Relaxed structures from a DFT study of atomic F adsorbed on Ge(110), with one H on each top Ge atom

They can include metastable forms and reference structures, such as a clean host or a free molecule. Learned potentials proposed many of the starting structures, and made any amorphous part.

A slab (FGe60H24, net moment 1 μB), relaxed in r2SCAN+rVV10 with the first 24 atoms held:
85
Lattice="11.9997 0 0 0 11.3135 0 0 0 27" pbc="T T F"
H 2 0.518 5
H 6 0.518 5
H 10 0.518 5
H 0 3.724 5
H 4 3.724 5
H 8 3.724 5
H 2 6.175 5
H 6 6.175 5
H 10 6.175 5
H 0 9.381 5
H 4 9.381 5
H 8 9.381 5
Ge 2 1.414 6.253
Ge 6 1.414 6.253
Ge 10 1.414 6.253
Ge 0 2.828 6.253
Ge 4 2.828 6.253
Ge 8 2.828 6.253
Ge 2 7.071 6.253
Ge 6 7.071 6.253
Ge 10 7.071 6.253
Ge 0 8.485 6.253
Ge 4 8.485 6.253
Ge 8 8.485 6.253
Ge 2.003 0.003 8.237
Ge 5.997 0.001 8.245
Ge 0.002 4.239 8.231
Ge 4.001 4.237 8.238
Ge 7.998 4.247 8.224
Ge 2.002 5.654 8.23
Ge 5.996 5.658 8.232
Ge 10.003 5.656 8.232
Ge 0.005 9.903 8.23
Ge 3.997 9.9 8.24
Ge 7.996 9.904 8.228
Ge 10 11.306 8.227
Ge 2.003 1.398 10.245
Ge 9.999 1.398 10.22
Ge 4 2.815 10.23
Ge 8.004 2.819 10.2
Ge 11.996 2.809 10.211
Ge 2 7.07 10.218
Ge 5.986 7.092 10.21
Ge 10.002 7.095 10.206
Ge 0.012 8.5 10.228
Ge 3.988 8.505 10.248
Ge 7.994 8.494 10.218
Ge 6.001 1.405 10.256
Ge 7.994 4.293 12.133
Ge 4.008 4.242 12.207
Ge 11.977 4.235 12.182
Ge 1.985 5.626 12.185
Ge 5.991 5.676 12.188
Ge 10.014 5.687 12.196
Ge 0.018 9.902 12.236
Ge 8.013 9.882 12.23
Ge 10.008 11.301 12.219
Ge 2.018 0.011 12.267
Ge 3.999 9.875 12.289
Ge 6.02 11.292 12.259
Ge 8.035 2.891 14.086
Ge 9.977 1.444 14.167
Ge 1.985 1.474 14.226
Ge 11.976 2.844 14.167
Ge 3.986 2.891 14.231
Ge 1.973 7.011 14.165
Ge 5.995 7.049 14.189
Ge 9.996 7.081 14.193
Ge 0.008 8.444 14.188
Ge 3.966 8.382 14.233
Ge 7.986 8.448 14.197
Ge 5.696 1.158 14.387
F 4.516 11.267 15.057
H 9.943 0.588 15.446
H 7.95 3.715 15.391
H 11.929 3.758 15.406
H 1.93 6.1 15.406
H 6.04 6.117 15.414
H 10.004 6.161 15.427
H 7.983 9.351 15.446
H 1.92 0.613 15.495
H 3.984 3.823 15.456
H 0.031 9.326 15.451
H 6.67 1.019 15.574
H 3.905 9.127 15.564

A slab (FGe60H24, net moment 1 μB), relaxed in r2SCAN+rVV10 with the first 24 atoms held:
85
Lattice="11.9997 0 0 0 11.3135 0 0 0 27" pbc="T T F"
H 2 0.518 5
H 6 0.518 5
H 10 0.518 5
H 0 3.724 5
H 4 3.724 5
H 8 3.724 5
H 2 6.175 5
H 6 6.175 5
H 10 6.175 5
H 0 9.381 5
H 4 9.381 5
H 8 9.381 5
Ge 2 1.414 6.253
Ge 6 1.414 6.253
Ge 10 1.414 6.253
Ge 0 2.828 6.253
Ge 4 2.828 6.253
Ge 8 2.828 6.253
Ge 2 7.071 6.253
Ge 6 7.071 6.253
Ge 10 7.071 6.253
Ge 0 8.485 6.253
Ge 4 8.485 6.253
Ge 8 8.485 6.253
Ge 5.999 0 8.233
Ge 10.001 0 8.233
Ge 0.001 4.242 8.234
Ge 3.999 4.242 8.234
Ge 8 4.242 8.236
Ge 2 5.655 8.232
Ge 6 5.654 8.232
Ge 10 5.654 8.232
Ge -0.001 9.898 8.234
Ge 4.001 9.898 8.234
Ge 8 9.903 8.231
Ge 2 11.311 8.233
Ge 2 1.409 10.227
Ge 6 1.41 10.227
Ge 10 1.41 10.227
Ge -0.001 2.826 10.224
Ge 4.001 2.826 10.224
Ge 8 2.827 10.228
Ge 2 7.069 10.224
Ge 6 7.068 10.228
Ge 10 7.068 10.228
Ge 0.001 8.485 10.227
Ge 3.999 8.485 10.227
Ge 8 8.479 10.22
Ge 5.998 0.001 12.222
Ge 10.002 0.001 12.222
Ge 0.006 4.237 12.22
Ge 3.995 4.237 12.22
Ge 8 4.229 12.235
Ge 6.003 5.646 12.214
Ge 9.997 5.646 12.214
Ge 2 5.655 12.216
Ge -0.001 9.897 12.22
Ge 4.001 9.897 12.22
Ge 8 9.901 12.228
Ge 2 11.311 12.222
Ge 2 1.428 14.193
Ge 5.994 1.42 14.201
Ge 10.006 1.42 14.201
Ge 0 2.81 14.192
Ge 4 2.81 14.192
Ge 8 2.794 14.209
Ge 2 7.08 14.19
Ge 5.997 7.084 14.199
Ge 10.003 7.084 14.199
Ge 0.003 8.467 14.192
Ge 3.997 8.467 14.192
Ge 8 8.456 14.185
H 2 0.529 15.444
H 5.975 0.514 15.442
H 10.025 0.514 15.442
H 0.005 3.711 15.441
H 3.996 3.711 15.441
H 2 6.182 15.441
H 5.996 6.177 15.443
H 10.004 6.177 15.443
H 0.005 9.36 15.446
H 3.995 9.36 15.446
H 8 3.7 15.454
H 8 9.985 16.107
F 8.001 10.624 16.792
